Relaxed point defects in Zn6Mg4Al5NaLi4Te20 (I-4)

Each is one defect in a periodic cell, named by the atoms that it adds and removes. Nearby atoms may have rearranged, and its site needn't be the most stable one. Unless it was free, the lattice is the bulk crystal's, which may come from another functional.

One Te vacancy (Al10Li8Mg8Na2Te39Zn12, charge +2), relaxed in r2SCAN:
79
Lattice="0 0 12.3739 14.0708 0 0 0 14.0708 0" pbc="T T T"
Al 7.034 7.002 0.003
Mg 11.252 8.37 0.038
Al 9.903 12.644 0.01
Zn 0.029 0.096 0.09
Al 1.458 9.892 0.061
Te 6.154 2.252 1.487
Te 0.567 4.938 1.548
Te 5.012 6.349 1.543
Te 13.481 9.158 1.544
Te 7.902 11.825 1.496
Te 11.949 13.388 1.526
Te 2.156 0.736 1.557
Te 10.667 3.471 1.567
Te 9.035 7.664 1.591
Te 3.438 10.578 1.636
Zn 0.021 7.071 2.987
Zn 8.354 9.755 3.047
Zn 2.712 12.704 3.044
Zn 11.336 1.398 3.072
Li 1.427 2.861 3.113
Zn 5.626 4.288 3.089
Li 9.845 5.538 3.117
Li 4.229 8.386 3.104
Li 12.618 11.224 3.054
Na 6.994 0.005 3.152
Te 13.415 1.967 4.622
Te 3.566 3.61 4.614
Te 12.04 6.385 4.635
Te 2.064 7.562 4.626
Te 10.475 10.406 4.59
Te 0.626 12.062 4.592
Te 9.317 0.87 4.713
Te 7.691 4.888 4.681
Te 6.339 9.156 4.701
Te 4.732 13.141 4.752
Mg 2.207 10.1 5.64
Al 10.582 8.135 5.737
Al 0.07 0.007 6.206
Mg 4.226 1.404 6.223
Al 8.451 2.849 6.219
Mg 12.671 4.111 6.234
Al 2.849 5.567 6.194
Zn 6.899 6.97 6.169
Mg 9.822 12.655 6.228
Al 5.686 11.206 6.262
Te 0.829 4.879 7.732
Te 4.853 6.33 7.732
Te 9.068 7.624 7.723
Te 12.127 13.263 7.721
Te 2.002 0.731 7.791
Te 6.465 2.076 7.759
Te 10.447 3.507 7.799
Te 7.648 11.987 7.798
Te 3.711 10.515 7.862
Na 13.924 7.45 8.921
Li 8.467 9.852 9.24
Zn 7.038 0.019 9.326
Li 11.274 1.342 9.271
Zn 1.359 2.806 9.325
Li 5.613 4.186 9.26
Zn 9.797 5.548 9.319
Zn 4.288 8.37 9.331
Li 2.868 12.714 9.266
Zn 12.653 11.82 9.784
Te 9.162 0.549 10.819
Te 3.465 3.431 10.775
Te 7.706 5.005 10.807
Te 11.901 6.192 10.79
Te 2.132 7.934 10.819
Te 6.377 9.013 10.812
Te 10.62 10.619 10.805
Te 4.944 13.503 10.838
Te 13.38 2.128 10.866
Te 0.823 12.029 10.972
Al 4.17 1.451 12.349
Mg 2.786 5.648 12.349
Mg 5.632 11.244 12.347
Mg 8.446 2.791 12.36
Al 12.647 4.184 12.363

One Te vacancy (Al10Li8Mg8Na2Te39Zn12, charge -2), relaxed in r2SCAN:
79
Lattice="0 0 12.3739 14.0708 0 0 0 14.0708 0" pbc="T T T"
Mg 2.784 5.764 0.027
Al 7.029 7.124 0.006
Mg 11.231 8.442 0.018
Zn 0.022 14.063 0.021
Al 12.634 4.157 0.065
Al 1.407 9.846 0.063
Te 7.924 11.799 1.422
Te 2.14 0.736 1.515
Te 6.106 2.303 1.515
Te 11.93 13.402 1.515
Te 10.614 3.472 1.616
Te 0.56 4.94 1.577
Te 5.042 6.376 1.609
Te 9.066 7.679 1.598
Te 13.425 9.177 1.587
Te 3.409 10.63 1.621
Zn 11.3 1.385 3.102
Li 1.474 2.874 3.141
Zn 14.012 7.06 3.064
Zn 8.464 9.792 3.077
Li 12.641 11.289 3.119
Zn 2.781 12.726 3.077
Na 7.005 14.04 3.062
Zn 5.61 4.358 3.229
Li 9.782 5.591 3.204
Li 4.226 8.482 3.167
Te 13.39 2.007 4.617
Te 11.947 6.486 4.644
Te 2.021 7.579 4.564
Te 6.453 9.188 4.64
Te 10.519 10.489 4.632
Te 0.694 12.115 4.615
Te 9.253 0.891 4.735
Te 3.524 3.724 4.746
Te 7.655 4.991 4.812
Te 4.762 13.223 4.772
Mg 1.516 9.856 6.092
Al 0.009 0.017 6.213
Mg 4.17 1.463 6.247
Al 8.408 2.919 6.219
Mg 12.589 4.216 6.167
Al 11.284 8.509 6.207
Al 5.595 11.135 6.175
Mg 9.824 12.673 6.258
Al 2.832 5.779 6.431
Zn 6.936 7.191 6.654
Zn 4.655 7.233 7.386
Te 0.73 4.73 7.72
Te 13.313 9.33 7.666
Te 3.788 10.023 7.697
Te 2.002 0.603 7.837
Te 6.417 2.164 7.797
Te 10.406 3.575 7.804
Te 9.318 7.804 7.782
Te 7.566 11.993 7.766
Te 12.07 13.415 7.783
Li 5.583 4.504 9.083
Li 2.899 12.343 9.204
Zn 6.982 0.019 9.294
Li 11.246 1.449 9.321
Zn 1.371 2.739 9.32
Zn 9.784 5.683 9.301
Zn 12.743 11.339 9.306
Na 0.111 7.088 9.386
Li 8.396 9.871 9.364
Te 3.473 3.506 10.748
Te 6.279 8.934 10.738
Te 9.109 0.6 10.813
Te 7.682 5.076 10.793
Te 10.63 10.673 10.764
Te 4.907 13.482 10.828
Te 13.38 2.118 10.911
Te 11.842 6.141 10.913
Te 2.367 8.029 10.927
Te 0.711 11.938 10.902
Al 4.158 1.48 12.313
Mg 5.627 11.109 12.283
Al 9.914 12.655 12.326
Mg 8.385 2.854 12.351

One Te vacancy (Al10Li8Mg8Na2Te39Zn12, charge +1, atomic moments summing to 0.3 μB), relaxed in r2SCAN:
79
Lattice="0 0 12.3739 14.0708 0 0 0 14.0708 0" pbc="T T T"
Al 7.017 7.002 -0.001
Mg 11.267 8.352 0.035
Al 1.416 9.847 0.038
Mg 5.642 11.233 -0.001
Al 9.901 12.629 0.011
Zn 0.018 0.073 0.071
Te 2.157 0.707 1.539
Te 6.143 2.255 1.492
Te 0.58 4.936 1.535
Te 4.982 6.343 1.529
Te 7.931 11.781 1.518
Te 11.947 13.39 1.521
Te 10.668 3.483 1.564
Te 9.024 7.668 1.569
Te 13.478 9.129 1.577
Te 3.416 10.539 1.604
Zn 2.72 12.665 3.03
Zn 11.335 1.408 3.071
Li 1.427 2.842 3.086
Zn 5.606 4.294 3.104
Li 9.809 5.565 3.118
Zn 14.015 7.005 3.063
Li 4.233 8.384 3.125
Zn 8.447 9.725 3.129
Li 12.584 11.222 3.069
Na 7.014 14.063 3.122
Te 13.417 1.978 4.623
Te 3.544 3.607 4.625
Te 11.959 6.379 4.606
Te 2.056 7.548 4.629
Te 10.527 10.371 4.649
Te 0.627 12.065 4.589
Te 9.318 0.872 4.712
Te 7.676 4.881 4.683
Te 6.36 9.143 4.705
Te 4.743 13.132 4.727
Mg 2.108 10.059 5.702
Al 0.061 0.012 6.204
Mg 4.238 1.395 6.211
Al 8.471 2.86 6.221
Mg 12.685 4.181 6.19
Al 2.846 5.573 6.219
Zn 6.993 6.984 6.208
Al 11.192 8.339 6.212
Al 5.69 11.191 6.248
Mg 9.847 12.617 6.18
Te 4.872 6.338 7.724
Te 9.118 7.647 7.71
Te 12.111 13.293 7.728
Te 2.005 0.739 7.782
Te 6.474 2.071 7.754
Te 10.462 3.543 7.793
Te 0.818 4.922 7.762
Te 7.66 11.976 7.784
Te 3.701 10.523 7.852
Na 13.697 7.599 8.66
Li 8.429 9.8 9.246
Zn 7.043 0 9.309
Li 11.259 1.375 9.271
Zn 1.352 2.822 9.312
Li 5.63 4.194 9.259
Zn 9.793 5.622 9.3
Zn 4.221 8.351 9.325
Li 2.857 12.718 9.277
Zn 12.633 11.775 9.736
Te 2.004 7.915 10.723
Te 9.154 0.544 10.826
Te 3.468 3.429 10.765
Te 7.721 5.007 10.811
Te 11.931 6.19 10.77
Te 6.31 9.003 10.812
Te 10.606 10.605 10.8
Te 4.952 13.491 10.843
Te 13.384 2.124 10.862
Te 0.795 12.001 10.955
Al 4.17 1.447 12.342
Mg 2.754 5.677 12.298
Mg 8.445 2.797 12.365
Al 12.654 4.193 12.356

One Te vacancy (Al10Li8Mg8Na2Te39Zn12, charge -1, atomic moments summing to 0.5 μB), relaxed in r2SCAN:
79
Lattice="0 0 12.3739 14.0708 0 0 0 14.0708 0" pbc="T T T"
Zn 0.009 0 0.021
Mg 2.77 5.778 0.037
Mg 11.244 8.446 0.042
Al 12.623 4.169 0.054
Al 1.41 9.851 0.062
Te 7.904 11.792 1.435
Te 2.13 0.729 1.527
Te 6.13 2.277 1.513
Te 11.929 13.413 1.532
Te 10.616 3.477 1.617
Te 0.551 4.946 1.579
Te 5.044 6.382 1.6
Te 9.062 7.67 1.606
Te 13.442 9.179 1.612
Te 3.411 10.645 1.612
Zn 11.314 1.405 3.114
Li 1.453 2.871 3.134
Zn 14.001 7.047 3.069
Li 4.2 8.489 3.116
Zn 8.478 9.784 3.064
Li 12.63 11.292 3.127
Zn 2.757 12.717 3.086
Na 7.02 14.034 3.088
Zn 5.62 4.34 3.156
Li 9.812 5.597 3.202
Te 13.398 2.022 4.645
Te 2.037 7.605 4.569
Te 6.4 9.206 4.62
Te 10.495 10.492 4.636
Te 0.68 12.108 4.634
Te 9.259 0.916 4.744
Te 3.569 3.697 4.708
Te 11.95 6.481 4.668
Te 7.652 4.969 4.789
Te 4.757 13.221 4.769
Mg 1.455 9.859 6.129
Al 0.001 0.017 6.225
Mg 12.662 4.244 6.204
Al 11.226 8.502 6.203
Al 5.584 11.168 6.199
Mg 4.185 1.442 6.27
Al 8.438 2.915 6.257
Al 2.892 5.746 6.282
Zn 7.022 7.152 6.325
Mg 9.82 12.689 6.261
Zn 4.646 7.403 7.259
Te 0.866 4.789 7.722
Te 13.246 9.3 7.682
Te 3.768 10.05 7.712
Te 2.002 0.611 7.841
Te 6.434 2.153 7.807
Te 10.444 3.592 7.812
Te 9.213 7.781 7.758
Te 7.565 11.99 7.771
Te 12.066 13.409 7.792
Li 5.575 4.35 9.244
Zn 6.987 0.007 9.315
Li 11.246 1.442 9.328
Zn 1.389 2.742 9.325
Zn 9.764 5.681 9.301
Zn 12.721 11.333 9.317
Li 2.877 12.387 9.255
Na 0.109 7.089 9.416
Li 8.399 9.878 9.372
Te 6.281 8.917 10.714
Te 9.115 0.579 10.822
Te 3.45 3.493 10.805
Te 7.688 5.063 10.809
Te 10.622 10.661 10.786
Te 4.908 13.479 10.84
Te 13.384 2.136 10.899
Te 11.826 6.157 10.907
Te 2.379 8.038 10.924
Te 0.692 11.939 10.906
Al 4.155 1.46 12.342
Mg 5.629 11.099 12.268
Mg 8.406 2.834 12.351
Al 7.034 7.121 12.371
Al 9.913 12.644 12.351

One Na vacancy (Al10Li8Mg8NaTe40Zn12, charge -1), relaxed in r2SCAN:
79
Lattice="0 0 12.3739 14.0708 0 0 0 14.0708 0" pbc="T T T"
Al 7.034 7.034 0
Te 2.119 0.654 1.506
Te 6.125 2.284 1.481
Te 4.995 6.377 1.537
Te 9.073 7.693 1.536
Te 7.94 11.785 1.481
Te 11.948 13.415 1.506
Te 10.661 3.509 1.553
Te 0.572 4.942 1.554
Te 13.493 9.128 1.554
Te 3.404 10.561 1.554
Na 7.036 0 3.087
Zn 11.361 1.442 3.065
Li 1.425 2.819 3.055
Zn 5.592 4.328 3.12
Li 9.854 5.611 3.128
Zn -0.001 7.036 3.093
Li 4.217 8.459 3.128
Zn 8.473 9.741 3.118
Li 12.646 11.251 3.055
Zn 2.707 12.629 3.066
Te 13.412 2.039 4.645
Te 3.525 3.627 4.631
Te 11.975 6.459 4.63
Te 2.094 7.609 4.63
Te 10.542 10.441 4.627
Te 0.657 12.031 4.647
Te 9.317 0.907 4.702
Te 7.689 4.916 4.678
Te 6.378 9.155 4.679
Te 4.753 13.162 4.7
Al 14.068 -0.001 6.182
Mg 4.207 1.401 6.21
Al 8.483 2.897 6.219
Mg 12.745 4.284 6.245
Al 2.807 5.615 6.223
Zn 7.033 7.035 6.224
Al 11.259 8.453 6.22
Mg 1.323 9.784 6.246
Al 5.583 11.172 6.219
Mg 9.861 12.665 6.209
Te 6.47 2.1 7.742
Te 4.889 6.366 7.703
Te 9.178 7.703 7.703
Te 7.596 11.969 7.742
Te 1.97 0.741 7.764
Te 10.477 3.575 7.784
Te 0.832 5.041 7.84
Te 13.233 9.028 7.838
Te 3.59 10.494 7.785
Te 12.095 13.327 7.764
Zn 1.344 2.872 9.24
Zn 12.722 11.197 9.241
Zn 7.034 -0.001 9.279
Li 11.274 1.4 9.284
Li 5.636 4.237 9.273
Zn 9.909 5.688 9.315
Zn 4.16 8.381 9.317
Li 8.437 9.832 9.273
Li 2.797 12.67 9.285
Te 12.078 6.201 10.715
Te 1.992 7.869 10.719
Te 9.136 0.561 10.813
Te 3.458 3.442 10.77
Te 7.779 5.061 10.793
Te 6.293 9.007 10.791
Te 10.611 10.627 10.774
Te 4.933 13.507 10.818
Te 13.402 2.144 10.856
Te 0.667 11.927 10.854
Zn -0.001 -0.001 12.335
Al 4.136 1.45 12.338
Mg 8.438 2.825 12.346
Al 12.651 4.226 12.335
Mg 2.749 5.709 12.312
Mg 11.32 8.358 12.311
Al 1.416 9.844 12.336
Mg 5.629 11.241 12.347
Al 9.931 12.62 12.339

One Li vacancy (Al10Li7Mg8Na2Te40Zn12, charge -1), relaxed in r2SCAN:
79
Lattice="0 0 12.3739 14.0708 0 0 0 14.0708 0" pbc="T T T"
Zn 0 0.008 0.002
Al 12.633 4.157 0.035
Mg 11.253 8.428 0.037
Al 1.451 9.901 0.027
Te 2.132 0.693 1.493
Te 6.138 2.261 1.465
Te 0.582 4.939 1.545
Te 7.92 11.799 1.475
Te 11.93 13.397 1.503
Te 10.62 3.46 1.574
Te 5.039 6.368 1.572
Te 9.031 7.685 1.574
Te 13.513 9.13 1.563
Te 3.432 10.626 1.6
Na 7.027 0.004 3.087
Zn 11.31 1.395 3.079
Li 1.443 2.827 3.074
Zn 5.655 4.298 3.106
Li 9.851 5.594 3.128
Zn 0.019 7.028 3.097
Li 4.223 8.463 3.109
Zn 8.401 9.75 3.11
Li 12.634 11.251 3.068
Zn 2.749 12.715 3.082
Te 13.398 2.003 4.602
Te 3.582 3.609 4.6
Te 11.981 6.465 4.624
Te 2.112 7.599 4.628
Te 10.484 10.455 4.594
Te 0.669 12.077 4.607
Te 9.284 0.89 4.727
Te 7.715 4.898 4.689
Te 6.349 9.15 4.7
Te 4.77 13.208 4.742
Al 0.009 0.01 6.191
Mg 12.668 4.219 6.174
Al 2.927 5.611 6.187
Zn 6.974 6.993 6.234
Al 11.176 8.457 6.164
Mg 1.41 9.847 6.154
Al 5.595 11.191 6.215
Mg 9.841 12.669 6.22
Mg 4.277 1.447 6.28
Al 8.425 2.866 6.258
Te 0.9 4.765 7.655
Te 9.153 7.704 7.693
Te 13.178 9.294 7.659
Te 2.004 0.672 7.769
Te 6.45 2.226 7.843
Te 10.456 3.584 7.783
Te 4.93 6.237 7.768
Te 3.615 10.467 7.785
Te 7.587 11.991 7.751
Te 12.071 13.409 7.767
Zn 7.003 0.067 9.229
Zn 4.33 8.347 9.226
Li 8.46 9.856 9.248
Li 11.249 1.447 9.312
Zn 1.448 2.76 9.336
Zn 9.694 5.626 9.311
Na 14.069 7.022 9.288
Zn 12.689 11.334 9.297
Li 2.833 12.632 9.299
Te 3.581 3.445 10.687
Te 7.568 5.022 10.713
Te 9.119 0.574 10.803
Te 6.37 9.029 10.794
Te 10.611 10.646 10.784
Te 4.94 13.509 10.811
Te 13.409 2.139 10.868
Te 11.781 6.135 10.897
Te 2.28 7.912 10.902
Te 0.684 11.936 10.873
Al 4.143 1.48 12.299
Mg 8.393 2.874 12.283
Al 7.047 6.992 12.34
Mg 5.633 11.254 12.322
Al 9.9 12.652 12.335
Mg 2.859 5.569 12.353

One Mg vacancy (Al10Li8Mg7Na2Te40Zn12, charge -2), relaxed in r2SCAN:
79
Lattice="0 0 12.3739 14.0708 0 0 0 14.0708 0" pbc="T T T"
Al 12.636 4.154 0.027
Mg 2.823 5.674 0.029
Mg 11.219 8.438 0.03
Al 9.876 12.595 0.025
Zn 0.044 14.06 0.014
Al 1.493 9.943 0.102
Te 7.83 11.701 1.275
Te 2.149 0.702 1.503
Te 6.144 2.249 1.484
Te 3.518 10.675 1.484
Te 11.962 13.383 1.501
Te 10.647 3.447 1.594
Te 0.561 4.95 1.563
Te 5.044 6.379 1.575
Te 9.025 7.663 1.579
Te 13.477 9.143 1.553
Li 4.212 8.568 3.038
Zn 8.423 9.863 2.993
Zn 2.756 12.608 3.007
Na 7.048 13.917 2.953
Zn 11.329 1.352 3.077
Li 1.435 2.817 3.061
Zn 5.652 4.299 3.069
Li 9.852 5.594 3.118
Zn 14.065 7.07 3.085
Li 12.645 11.253 3.093
Te 13.4 1.99 4.618
Te 3.583 3.602 4.594
Te 11.971 6.479 4.63
Te 2.118 7.615 4.597
Te 10.479 10.474 4.588
Te 0.686 12.08 4.615
Te 9.252 0.867 4.676
Te 7.706 4.908 4.682
Te 6.378 9.192 4.654
Te 4.779 13.178 4.698
Al 2.899 5.615 6.139
Mg 4.236 1.379 6.218
Al 8.442 2.86 6.202
Mg 12.667 4.221 6.151
Zn 7.025 7.074 6.165
Al 11.177 8.49 6.159
Mg 1.442 9.861 6.159
Al 5.612 11.197 6.22
Mg 9.823 12.668 6.229
Al 0.013 14.06 6.204
Te 0.896 4.779 7.644
Te 13.193 9.302 7.642
Te 4.907 6.379 7.684
Te 9.157 7.725 7.701
Te 2.014 0.651 7.79
Te 6.472 2.078 7.764
Te 10.453 3.564 7.758
Te 3.629 10.486 7.796
Te 7.595 11.982 7.777
Te 12.068 13.402 7.767
Li 5.605 4.222 9.226
Li 11.249 1.43 9.317
Zn 1.411 2.749 9.3
Zn 9.737 5.635 9.26
Na 0.004 7.042 9.286
Li 8.387 9.835 9.333
Zn 12.706 11.327 9.318
Zn 4.393 8.439 9.356
Li 2.93 12.649 9.391
Zn 6.945 14.049 9.388
Te 9.157 0.544 10.814
Te 3.469 3.461 10.786
Te 7.694 5.002 10.802
Te 10.626 10.64 10.766
Te 13.405 2.133 10.868
Te 11.795 6.134 10.886
Te 2.246 7.946 10.903
Te 6.328 9.116 10.914
Te 0.696 11.938 10.868
Te 4.993 13.414 10.958
Al 4.185 1.391 12.276
Mg 8.429 2.773 12.339
Al 7.021 7.081 12.309

One Mg vacancy (Al10Li8Mg7Na2Te40Zn12, charge -1, atomic moments summing to 0.6 μB), relaxed in r2SCAN:
79
Lattice="0 0 12.3739 14.0708 0 0 0 14.0708 0" pbc="T T T"
Al 12.644 4.15 0.031
Mg 2.821 5.653 0.034
Al 7.058 7.031 0.026
Mg 11.255 8.415 0.025
Zn 0.016 14.064 0.018
Al 1.478 9.956 0.11
Te 7.775 11.543 1.148
Te 2.136 0.704 1.509
Te 6.139 2.251 1.489
Te 3.525 10.665 1.473
Te 11.91 13.361 1.508
Te 10.646 3.445 1.589
Te 0.564 4.951 1.573
Te 5.038 6.375 1.594
Te 9.078 7.624 1.609
Te 13.485 9.139 1.567
Na 7.016 13.848 2.851
Li 4.199 8.561 3.046
Zn 8.403 9.784 3.006
Zn 2.773 12.626 2.992
Zn 11.302 1.351 3.08
Li 1.436 2.83 3.085
Zn 5.646 4.291 3.098
Zn 0.003 7.065 3.101
Li 12.649 11.248 3.093
Li 9.874 5.552 3.16
Te 9.199 0.853 4.636
Te 13.383 1.986 4.604
Te 3.588 3.63 4.631
Te 11.977 6.485 4.64
Te 2.125 7.624 4.613
Te 10.453 10.493 4.562
Te 0.702 12.078 4.595
Te 7.697 4.912 4.693
Te 6.359 9.185 4.657
Te 4.798 13.182 4.681
Al 11.166 8.503 6.141
Mg 4.236 1.381 6.214
Al 8.424 2.851 6.195
Mg 12.671 4.217 6.153
Al 2.901 5.646 6.183
Zn 7.025 7.076 6.174
Mg 1.446 9.873 6.156
Al 5.621 11.21 6.216
Mg 9.818 12.69 6.221
Al 0.02 14.061 6.183
Te 13.181 9.33 7.622
Te 10.442 3.551 7.746
Te 0.894 4.781 7.66
Te 4.926 6.432 7.742
Te 9.157 7.724 7.701
Te 12.07 13.415 7.747
Te 2.014 0.65 7.778
Te 6.46 2.088 7.769
Te 3.638 10.524 7.808
Te 7.594 12 7.775
Li 5.591 4.23 9.232
Li 11.253 1.433 9.311
Zn 1.409 2.738 9.298
Zn 9.753 5.629 9.251
Na 0.004 7.069 9.267
Li 8.459 9.879 9.283
Zn 12.722 11.358 9.295
Zn 4.338 8.516 9.403
Li 2.919 12.672 9.402
Zn 6.937 14.068 9.386
Te 10.654 10.61 10.749
Te 9.147 0.549 10.815
Te 3.467 3.456 10.783
Te 7.689 5.031 10.792
Te 13.401 2.128 10.87
Te 11.809 6.125 10.876
Te 2.253 7.952 10.927
Te 0.695 11.949 10.877
Te 6.442 9.118 10.952
Te 4.999 13.417 10.971
Al 4.173 1.399 12.284
Mg 8.423 2.79 12.347
Al 9.887 12.572 12.33

One Zn vacancy (Al10Li8Mg8Na2Te40Zn11, charge -2), relaxed in r2SCAN:
79
Lattice="0 0 12.3739 14.0708 0 0 0 14.0708 0" pbc="T T T"
Al 4.162 1.416 0.048
Mg 2.832 5.559 0.049
Al 7.036 7.033 0.001
Mg 11.243 8.504 0.047
Al 9.913 12.652 0.045
Te 2.146 0.662 1.446
Te 11.928 13.41 1.441
Te 6.229 2.279 1.459
Te 7.845 11.787 1.454
Te 10.673 3.485 1.588
Te 0.562 4.932 1.565
Te 5.049 6.358 1.593
Te 9.025 7.71 1.591
Te 13.51 9.139 1.564
Te 3.398 10.585 1.587
Zn 11.314 1.302 3.008
Li 1.453 2.743 3.012
Li 12.626 11.328 3.009
Zn 2.757 12.767 3.009
Zn 5.679 4.271 3.107
Li 9.859 5.592 3.105
Zn 0 7.036 3.056
Li 4.215 8.478 3.104
Zn 8.392 9.797 3.103
Na 7.038 14.068 3.103
Te 13.386 1.979 4.582
Te 3.579 3.598 4.575
Te 11.975 6.451 4.613
Te 2.098 7.614 4.611
Te 10.495 10.467 4.568
Te 0.688 12.089 4.586
Te 9.297 0.901 4.736
Te 7.726 4.902 4.698
Te 6.347 9.167 4.697
Te 4.776 13.164 4.733
Mg 12.681 4.188 6.144
Al 2.876 5.6 6.128
Al 11.195 8.467 6.125
Mg 1.393 9.877 6.142
Al 0.001 -0.001 6.183
Mg 4.192 1.388 6.23
Al 8.471 2.874 6.249
Zn 7.035 7.034 6.188
Al 5.604 11.192 6.248
Mg 9.882 12.675 6.228
Te 0.904 4.773 7.64
Te 13.168 9.295 7.637
Te 4.903 6.345 7.678
Te 9.168 7.725 7.676
Te 1.978 0.686 7.787
Te 6.454 2.096 7.762
Te 10.474 3.576 7.802
Te 3.601 10.491 7.8
Te 7.619 11.973 7.762
Te 12.094 13.383 7.786
Zn 7.036 0 9.318
Li 5.595 4.213 9.27
Zn 9.8 5.679 9.269
Na 0.002 7.035 9.266
Zn 4.271 8.391 9.27
Li 8.484 9.856 9.269
Li 11.335 1.447 9.363
Zn 1.302 2.755 9.367
Zn 12.769 11.313 9.363
Li 2.746 12.621 9.359
Te 9.142 0.56 10.805
Te 3.487 3.394 10.785
Te 7.713 5.047 10.783
Te 6.363 9.018 10.778
Te 10.589 10.671 10.787
Te 4.933 13.507 10.811
Te 13.413 2.137 10.937
Te 11.793 6.224 10.914
Te 2.281 7.84 10.918
Te 0.666 11.923 10.926
Mg 8.509 2.827 12.325
Al 12.655 4.156 12.327
Al 1.418 9.909 12.326
Mg 5.564 11.235 12.323

One Al vacancy (Al9Li8Mg8Na2Te40Zn12, charge -3), relaxed in r2SCAN:
79
Lattice="0 0 12.3739 14.0708 0 0 0 14.0708 0" pbc="T T T"
Al 12.643 4.159 0.032
Mg 11.27 8.447 0.008
Mg 2.835 5.616 0.061
Al 1.463 9.922 0.063
Te 2.114 0.705 1.458
Te 6.148 2.223 1.488
Te 9.061 7.676 1.521
Te 7.925 11.78 1.501
Te 11.944 13.388 1.509
Te 10.655 3.461 1.609
Te 0.561 4.941 1.586
Te 5.058 6.367 1.581
Te 13.497 9.144 1.576
Te 3.424 10.667 1.61
Zn 11.318 1.361 3.113
Li 1.45 2.808 3.071
Zn 5.668 4.285 3.103
Li 9.849 5.616 3.118
Zn 0.018 7.064 3.133
Li 12.618 11.252 3.111
Li 4.328 8.52 3.17
Zn 8.314 9.645 3.17
Zn 2.835 12.832 3.159
Na 6.89 13.978 3.206
Te 13.411 1.995 4.618
Te 3.58 3.626 4.592
Te 11.969 6.479 4.637
Te 2.107 7.647 4.632
Te 10.473 10.457 4.582
Te 0.649 12.084 4.587
Te 9.288 0.834 4.709
Te 7.731 4.873 4.674
Te 6.363 9.234 4.749
Te 4.712 13.077 4.825
Zn 6.977 7.114 6.032
Mg 4.273 1.312 6.102
Al 2.906 5.638 6.145
Al 8.447 2.834 6.2
Mg 12.667 4.221 6.153
Al 11.164 8.501 6.167
Al 0.028 14.045 6.196
Mg 1.502 9.941 6.255
Mg 9.768 12.604 6.334
Te 0.89 4.788 7.646
Te 13.178 9.316 7.641
Te 6.474 2.085 7.747
Te 4.898 6.379 7.687
Te 9.14 7.72 7.678
Te 3.664 10.527 7.725
Te 7.539 11.975 7.682
Te 2.031 0.667 7.76
Te 10.457 3.566 7.763
Te 12.08 13.416 7.764
Li 5.606 4.223 9.193
Zn 9.763 5.676 9.225
Zn 4.173 8.538 9.188
Li 8.431 9.97 9.188
Zn 7.173 13.962 9.2
Li 11.245 1.428 9.308
Zn 1.403 2.727 9.258
Na 0.047 7.082 9.264
Zn 12.685 11.338 9.291
Li 2.859 12.541 9.259
Te 3.473 3.435 10.769
Te 7.704 5.026 10.78
Te 6.341 9.025 10.763
Te 10.608 10.655 10.784
Te 4.981 13.515 10.783
Te 9.159 0.595 10.859
Te 13.396 2.143 10.856
Te 11.83 6.14 10.871
Te 0.685 11.932 10.869
Te 2.26 7.899 10.972
Al 4.171 1.407 12.311
Al 7.032 7.056 12.338
Mg 5.636 11.254 12.33
Mg 8.426 2.822 12.367
Al 9.887 12.635 12.37
Zn 0 14.056 12.357

One Al vacancy (Al9Li8Mg8Na2Te40Zn12, charge -2, atomic moments summing to 0.6 μB), relaxed in r2SCAN:
79
Lattice="0 0 12.3739 14.0708 0 0 0 14.0708 0" pbc="T T T"
Mg 8.419 2.799 0.018
Al 12.641 4.163 0.037
Al 1.484 9.955 0.041
Zn 0.001 14.069 0.006
Te 2.126 0.709 1.499
Te 0.588 4.969 1.546
Te 9.068 7.675 1.517
Te 13.526 9.141 1.541
Te 7.933 11.784 1.512
Te 11.935 13.391 1.503
Te 6.157 2.151 1.555
Te 10.653 3.465 1.613
Te 5.062 6.349 1.564
Te 3.443 10.672 1.618
Zn 11.288 1.354 3.102
Li 1.429 2.841 3.073
Zn 5.672 4.266 3.093
Li 9.866 5.62 3.119
Zn 0.038 7.069 3.111
Li 12.605 11.235 3.066
Li 4.367 8.506 3.152
Zn 8.339 9.645 3.157
Zn 2.802 12.806 3.172
Na 6.803 13.852 3.316
Te 13.378 2.002 4.606
Te 3.584 3.609 4.597
Te 11.997 6.485 4.624
Te 2.142 7.641 4.607
Te 10.488 10.454 4.583
Te 0.61 12.099 4.576
Te 9.243 0.813 4.688
Te 7.737 4.858 4.657
Te 6.392 9.215 4.746
Te 4.6 12.927 5.011
Zn 7.04 7.095 6.012
Al 2.912 5.635 6.143
Mg 4.207 1.315 6.166
Al 8.442 2.821 6.187
Mg 12.665 4.228 6.154
Al 11.193 8.497 6.16
Mg 1.46 9.926 6.154
Al 14.038 14.061 6.193
Mg 9.715 12.587 6.308
Te 0.896 4.808 7.649
Te 13.21 9.324 7.641
Te 6.457 2.07 7.733
Te 4.932 6.394 7.654
Te 9.175 7.699 7.675
Te 3.595 10.639 7.735
Te 7.508 11.947 7.731
Te 1.959 0.695 7.771
Te 10.452 3.542 7.751
Te 12.025 13.409 7.75
Zn 4.348 8.554 9.13
Li 5.613 4.228 9.186
Zn 9.767 5.641 9.225
Li 8.477 9.929 9.185
Zn 7.141 13.975 9.212
Li 11.249 1.426 9.316
Zn 1.396 2.767 9.29
Na 0.038 7.086 9.29
Zn 12.676 11.352 9.278
Li 2.836 12.678 9.321
Te 3.491 3.443 10.776
Te 7.705 4.999 10.784
Te 6.402 9.045 10.772
Te 10.617 10.655 10.784
Te 4.979 13.53 10.807
Te 9.147 0.598 10.85
Te 13.398 2.143 10.872
Te 11.823 6.13 10.868
Te 2.331 7.997 10.868
Te 0.678 11.958 10.862
Al 4.176 1.424 12.342
Al 7.046 7.031 12.337
Mg 5.656 11.266 12.339
Mg 2.848 5.678 12.371
Mg 11.278 8.441 12.372
Al 9.884 12.641 12.357
